Relaxed crystal structures

MgInSbTe (R3m), relaxed in r2SCAN+rVV10:
{"group": "R3m", "cell": {"a": 4.586, "c": 22.578}, "sites": [["Mg", "3a", 0, 0, 0], ["Sb", "3a", 0, 0, 0.1244], ["In", "3a", 0, 0, 0.4986], ["Te", "3a", 0, 0, 0.6258]]}

LiGa2SbTe2 (I-4m2), relaxed in r2SCAN+rVV10:
{"group": "I-4m2", "cell": {"a": 4.287, "c": 18.942}, "sites": [["Li", "2a", 0, 0, 0], ["Te", "4f", 0, 0.5, 0.0871], ["Ga", "4e", 0, 0, 0.3304], ["Sb", "2d", 0, 0.5, 0.75]]}

Mg2InSbTe2 (P3m1), relaxed in r2SCAN+rVV10:
{"group": "P3m1", "cell": {"a": 4.579, "c": 11.234}, "sites": [["Mg", "1a", 0, 0, 0], ["Sb", "1a", 0, 0, 0.2505], ["In", "1b", "1/3", "2/3", 0.3321], ["Te", "1b", "1/3", "2/3", 0.5887], ["Mg", "1c", "2/3", "1/3", 0.6698], ["Te", "1c", "2/3", "1/3", 0.9167]]}

Mg2GaSbTe2 (P3m1), relaxed in r2SCAN+rVV10:
{"group": "P3m1", "cell": {"a": 4.439, "c": 11.161}, "sites": [["Mg", "1a", 0, 0, 0], ["Sb", "1a", 0, 0, 0.253], ["Ga", "1b", "1/3", "2/3", 0.3253], ["Te", "1b", "1/3", "2/3", 0.5677], ["Mg", "1c", "2/3", "1/3", 0.6589], ["Te", "1c", "2/3", "1/3", 0.9064]]}

BiMgZnAlTe2 (P3m1), relaxed in r2SCAN+rVV10:
{"group": "P3m1", "cell": {"a": 4.438, "c": 10.944}, "sites": [["Zn", "1a", 0, 0, 0], ["Bi", "1a", 0, 0, 0.2462], ["Al", "1b", "1/3", "2/3", 0.3287], ["Te", "1b", "1/3", "2/3", 0.5743], ["Mg", "1c", "2/3", "1/3", 0.669], ["Te", "1c", "2/3", "1/3", 0.9212]]}

Bi2Mg6Al3SbTe6 (P31m), relaxed in r2SCAN+rVV10:
{"group": "P31m", "cell": {"a": 7.777, "c": 11.17}, "sites": [["Mg", "1a", 0, 0, 0.002], ["Mg", "2b", "1/3", "2/3", -0.0067], ["Sb", "1a", 0, 0, 0.2549], ["Bi", "2b", "1/3", "2/3", 0.2498], ["Al", "3c", 0.3288, 0, 0.3283], ["Te", "3c", 0.3335, 0, 0.5694], ["Mg", "3c", 0.6674, 0, 0.6584], ["Te", "3c", 0.669, 0, 0.9052]]}

Mg2InSbTe2 (Pmn21), relaxed in r2SCAN+rVV10:
{"group": "Pmn2_1", "cell": {"a": 4.571, "b": 13.749, "c": 6.477}, "sites": [["In", "2a", 0, 0.0733, 0], ["Mg", "2a", 0, 0.4154, 0.0169], ["Mg", "2a", 0, 0.7466, 0.01], ["Sb", "2a", 0, 0.9085, 0.7478], ["Te", "2a", 0, 0.2515, 0.76], ["Te", "2a", 0, 0.5798, 0.7638]]}

Mg2InSbTe2 (R3m), relaxed in r2SCAN+rVV10:
{"group": "R3m", "cell": {"a": 4.482, "c": 33.213}, "sites": [["Mg", "3a", 0, 0, 0], ["Sb", "3a", 0, 0, 0.0838], ["In", "3a", 0, 0, 0.7804], ["Te", "3a", 0, 0, 0.866], ["Mg", "3a", 0, 0, 0.2328], ["Te", "3a", 0, 0, 0.6312]]}

Mg2InSbTe2 (P63mc), relaxed in r2SCAN+rVV10:
{"group": "P6_3mc", "cell": {"a": 4.58, "c": 22.469}, "sites": [["Mg", "2b", "1/3", "2/3", 0], ["Sb", "2b", "1/3", "2/3", 0.1253], ["In", "2b", "1/3", "2/3", 0.666], ["Te", "2b", "1/3", "2/3", 0.7944], ["Mg", "2a", 0, 0, 0.3351], ["Te", "2a", 0, 0, 0.4587]]}
